Relaxed surfaces of CoNi3Ge4 (Pm)

Miller indices refer to the conventional cell with roughly a = 5.3 Å, b = 3.4 Å, c = 5.8 Å, beta = 90.0°. A slab's termination, or an adsorbate's site, needn't be the most stable one. Unless it was free, the lattice is the bulk crystal's, which may come from another functional.

A (010) slab with CO added as an adsorbate (1 C, 4 Co, 16 Ge, 12 Ni and 1 O atoms), relaxed in RPBE with the first 24 atoms held:
34
Lattice="5.4233 0 0 0.0091 5.9518 0 0 0 26.0947" pbc="T T F"
Ge 0.993 3.377 5.816
Ge 3.752 5.575 5.823
Ni 0.063 1.178 5.932
Ni 2.755 1.808 5.954
Co 5.398 4.784 7.437
Ge 1.653 0.445 7.508
Ge 4.394 2.529 7.502
Ni 2.676 4.136 7.455
Ni 0.024 1.142 9.21
Ni 2.732 1.832 9.21
Ge 1.013 3.493 9.21
Ge 3.79 5.43 9.21
Ge 1.667 0.483 10.935
Ge 4.412 2.503 10.935
Ni 2.683 4.117 10.935
Co 5.407 4.808 10.935
Ni 0.024 1.142 12.66
Ni 2.732 1.832 12.66
Ge 1.013 3.493 12.66
Ge 3.79 5.43 12.66
Ge 1.667 0.483 14.385
Ge 4.412 2.503 14.385
Ni 2.683 4.117 14.385
Co 5.407 4.808 14.385
Ni 0.034 1.136 16.101
Ge 1.02 3.497 16.138
Ge 3.834 5.419 16.111
Ni 2.725 1.81 16.173
Ge 1.679 0.33 17.729
Ge 4.452 2.568 17.731
Ni 2.687 4.131 17.697
Co 5.341 4.768 17.931
C 4.847 5.249 19.562
O 4.55 5.498 20.659

A (010) slab (4 Co, 16 Ge and 12 Ni atoms), relaxed in RPBE with the first 24 atoms held:
32
Lattice="5.4233 0 0 0.0091 5.9518 0 0 0 26.0947" pbc="T T F"
Ge 0.993 3.377 5.816
Ge 3.752 5.575 5.823
Ni 0.063 1.178 5.932
Ni 2.755 1.808 5.954
Co 5.398 4.784 7.437
Ge 1.653 0.445 7.508
Ge 4.394 2.529 7.502
Ni 2.676 4.136 7.455
Ni 0.024 1.142 9.21
Ni 2.732 1.832 9.21
Ge 1.013 3.493 9.21
Ge 3.79 5.43 9.21
Ge 1.667 0.483 10.935
Ge 4.412 2.503 10.935
Ni 2.683 4.117 10.935
Co 5.407 4.808 10.935
Ni 0.024 1.142 12.66
Ni 2.732 1.832 12.66
Ge 1.013 3.493 12.66
Ge 3.79 5.43 12.66
Ge 1.667 0.483 14.385
Ge 4.412 2.503 14.385
Ni 2.683 4.117 14.385
Co 5.407 4.808 14.385
Ni 0.037 1.152 16.145
Ge 1.035 3.444 16.07
Ge 3.763 5.489 16.075
Ni 2.754 1.817 16.152
Ni 2.648 4.157 17.643
Co 5.381 4.786 17.599
Ge 1.678 0.389 17.813
Ge 4.443 2.639 17.774
